Relaxed structures from a DFT study of ZnEt2 adsorbed on bare bixbyite Y2O3(111)

They can include metastable forms and reference structures, such as a clean host or a free molecule. Learned potentials proposed many of the starting structures, and made any amorphous part.

A slab (C4H10O72Y48Zn), relaxed in r2SCAN+rVV10 with the first 40 atoms held:
135
Lattice="14.9658 0 0 -7.4829 12.9608 0 0 0 32" pbc="T T F"
O -0.028 6.558 5
O -1.793 9.699 5
O 1.81 9.658 5.001
O 3.585 6.307 5.317
O -3.818 6.697 5.316
O 0.222 12.912 5.317
O 9.199 3.11 5.449
O 7.665 6.412 5.45
O 10.955 0.029 5.457
O 5.573 3.434 5.451
O 2.027 3.454 5.459
O 9.457 9.473 5.458
Y 7.277 2.026 5.811
Y 9.565 5.29 5.811
Y 5.596 5.64 5.811
Y -0.003 8.639 5.75
Y -1.866 5.791 5.893
Y 3.393 8.45 5.894
Y -1.538 11.675 5.894
Y 11.103 2.109 6.04
Y 3.754 2.286 6.041
Y 1.62 5.535 6.039
Y 7.582 8.562 6.041
Y -3.504 8.785 6.039
Y 1.873 11.597 6.039
Y 0.318 2.337 6.259
Y -5.621 11.512 6.259
Y 5.294 12.068 6.259
O 1.976 0.774 6.368
O 13.301 1.325 6.368
O 7.161 10.857 6.368
O 5.379 0.816 6.641
O 11.563 4.25 6.64
O 5.496 7.889 6.642
O -0.355 4.382 6.806
O 3.86 10.463 6.805
O -3.515 11.072 6.805
O -1.696 7.598 7.076
O 1.743 7.694 7.076
O -0.058 10.624 7.076
O 7.551 2.277 7.978
O 5.68 5.269 7.975
O 9.205 5.397 7.977
O 10.997 1.897 8.215
O 3.625 2.48 8.214
O 7.819 8.575 8.213
O 0.288 2.113 8.44
O 2.009 5.124 8.357
O -4.045 8.649 8.359
O -5.802 11.648 8.44
O 2.03 12.134 8.356
O 5.508 12.162 8.442
Y 2.134 0.874 8.837
Y 5.575 1.335 8.809
Y 13.134 1.416 8.834
Y 11.007 4.161 8.811
Y 5.849 7.456 8.808
Y 7.174 10.669 8.843
Y -0.002 4.327 9.015
Y 7.476 4.315 9.015
Y -3.741 10.791 9.022
Y 3.739 10.804 9.016
Y 9.106 1.175 9.223
Y 3.949 4.474 9.224
Y 1.84 7.23 9.196
Y 9.38 7.297 9.214
Y -2.135 7.746 9.21
Y 0.3 10.921 9.202
O -0.28 6.527 9.59
O 1.978 9.454 9.588
O -1.688 9.934 9.615
O -2.017 3.518 9.691
O 5.444 9.464 9.68
O -3.443 12.941 9.68
O 7.139 0.057 9.821
O 11.329 6.147 9.832
O 3.978 6.729 9.822
O 5.751 3.232 10.058
O 9.276 3.355 10.051
O 7.4 6.353 10.05
O 1.685 1.043 10.964
O 13.215 0.958 10.966
O 7.537 10.968 10.972
O 0.325 4.254 11.235
O -3.98 10.519 11.229
O 3.621 11.14 11.231
O 9.461 0.743 11.397
O 3.383 4.38 11.39
O 9.562 7.816 11.38
O 1.69 7.327 11.586
O -1.96 7.824 11.667
O 0.308 10.728 11.675
Y -0.252 6.318 11.786
Y 2.187 9.535 11.77
Y -1.876 10.064 11.802
Y 7.372 0.061 11.994
Y -1.625 3.099 11.994
Y 11.143 6.381 12.011
Y 3.846 6.523 11.997
Y 5.604 9.999 11.998
Y -3.988 12.809 11.995
Y 11.565 0.191 12.143
Y 1.856 2.848 12.152
Y 9.349 2.985 12.214
Y 5.387 3.34 12.224
Y 7.658 6.607 12.216
Y 9.023 9.915 12.171
Y 7.481 12.954 12.284
O 7.283 2.212 12.585
O 9.357 5.189 12.554
O 5.75 5.517 12.587
O 4.002 8.605 12.58
O -1.986 12.113 12.578
O 3.802 1.936 12.724
O 11.374 2.347 12.715
O -2.021 5.205 12.719
O 7.25 8.681 12.725
O 0.005 2.081 13.037
O -5.698 11.904 13.04
O 5.663 11.943 13.035
H -3.795 8.949 13.352
H 1.153 5.202 13.567
H 0.479 7.686 14.023
Zn -1.875 6.502 14.254
H 10.419 6.715 14.445
C -3.828 8.769 14.438
C 1.073 5.675 14.561
C 0.076 6.842 14.608
H 2.09 5.977 14.842
C -3.652 7.278 14.759
H -4.768 9.194 14.816
H -3.028 9.379 14.869
H 0.772 4.866 15.23
H 0.069 7.235 15.629
H -3.673 7.158 15.848

A slab (C4H10O72Y48Zn), relaxed in r2SCAN+rVV10 with the first 40 atoms held:
135
Lattice="14.9658 0 0 -7.4829 12.9608 0 0 0 32" pbc="T T F"
O -0.028 6.558 5
O -1.793 9.699 5
O 1.81 9.658 5.001
O 3.585 6.307 5.317
O -3.818 6.697 5.316
O 0.222 12.912 5.317
O 9.199 3.11 5.449
O 7.665 6.412 5.45
O 10.955 0.029 5.457
O 5.573 3.434 5.451
O 2.027 3.454 5.459
O 9.457 9.473 5.458
Y 7.277 2.026 5.811
Y 9.565 5.29 5.811
Y 5.596 5.64 5.811
Y -0.003 8.639 5.75
Y -1.866 5.791 5.893
Y 3.393 8.45 5.894
Y -1.538 11.675 5.894
Y 11.103 2.109 6.04
Y 3.754 2.286 6.041
Y 1.62 5.535 6.039
Y 7.582 8.562 6.041
Y -3.504 8.785 6.039
Y 1.873 11.597 6.039
Y 0.318 2.337 6.259
Y -5.621 11.512 6.259
Y 5.294 12.068 6.259
O 1.976 0.774 6.368
O 13.301 1.325 6.368
O 7.161 10.857 6.368
O 5.379 0.816 6.641
O 11.563 4.25 6.64
O 5.496 7.889 6.642
O -0.355 4.382 6.806
O 3.86 10.463 6.805
O -3.515 11.072 6.805
O -1.696 7.598 7.076
O 1.743 7.694 7.076
O -0.058 10.624 7.076
O 7.552 2.279 7.977
O 5.681 5.268 7.974
O 9.206 5.398 7.977
O 10.998 1.898 8.215
O 3.625 2.481 8.214
O 7.819 8.576 8.212
O 0.287 2.113 8.441
O 2.009 5.123 8.358
O -4.046 8.649 8.358
O -5.802 11.649 8.44
O 2.032 12.133 8.358
O 5.507 12.161 8.444
Y 2.134 0.874 8.835
Y 5.576 1.335 8.808
Y 13.133 1.415 8.836
Y 11.008 4.162 8.811
Y 5.851 7.457 8.805
Y 7.173 10.669 8.843
Y -0.001 4.326 9.016
Y 7.477 4.316 9.016
Y -3.741 10.792 9.022
Y 3.736 10.799 9.021
Y 9.106 1.176 9.221
Y 3.95 4.473 9.222
Y 1.84 7.231 9.197
Y 9.38 7.297 9.213
Y -2.135 7.748 9.208
Y 0.301 10.921 9.206
O -0.281 6.526 9.585
O 1.977 9.449 9.597
O -1.69 9.935 9.613
O -2.015 3.519 9.694
O 5.445 9.464 9.681
O -3.443 12.942 9.679
O 7.139 0.062 9.818
O 11.33 6.149 9.832
O 3.98 6.73 9.813
O 7.4 6.354 10.049
O 5.751 3.233 10.056
O 9.278 3.357 10.05
O 1.684 1.043 10.962
O 13.213 0.958 10.968
O 7.536 10.97 10.971
O 0.325 4.261 11.246
O -3.98 10.522 11.23
O 3.614 11.135 11.239
O 9.461 0.746 11.395
O 3.385 4.382 11.392
O 9.561 7.818 11.378
O 1.698 7.31 11.588
O 0.305 10.743 11.648
O -1.958 7.827 11.671
Y -0.255 6.317 11.781
Y 2.176 9.527 11.788
Y -1.875 10.069 11.802
Y 7.371 0.064 11.989
Y -1.627 3.098 11.999
Y 11.142 6.385 12.011
Y 3.86 6.527 11.984
Y 5.601 10 11.999
Y -3.988 12.809 11.995
Y 11.562 0.189 12.144
Y 1.857 2.845 12.147
Y 9.35 2.986 12.214
Y 5.389 3.34 12.223
Y 7.66 6.608 12.215
Y 9.022 9.916 12.169
Y 7.479 12.954 12.284
O 7.285 2.215 12.585
O 9.36 5.191 12.555
O 5.755 5.516 12.585
O 4.002 8.604 12.582
O -1.985 12.115 12.581
O 3.803 1.937 12.723
O 11.373 2.344 12.719
O -2.026 5.208 12.718
O 7.249 8.681 12.724
O 0.007 2.082 13.035
O -5.699 11.905 13.039
O 5.662 11.943 13.037
H -3.798 8.952 13.35
H 0.185 8.809 13.542
H 0.815 6.283 14.074
Zn -1.879 6.51 14.246
H 10.417 6.716 14.447
C -3.836 8.772 14.436
C 0.442 8.374 14.52
C 0.059 6.889 14.608
H 1.51 8.56 14.695
C -3.655 7.282 14.759
H -4.781 9.193 14.808
H -3.042 9.388 14.87
H -0.113 8.962 15.255
H 0.192 6.557 15.643
H -3.674 7.164 15.848
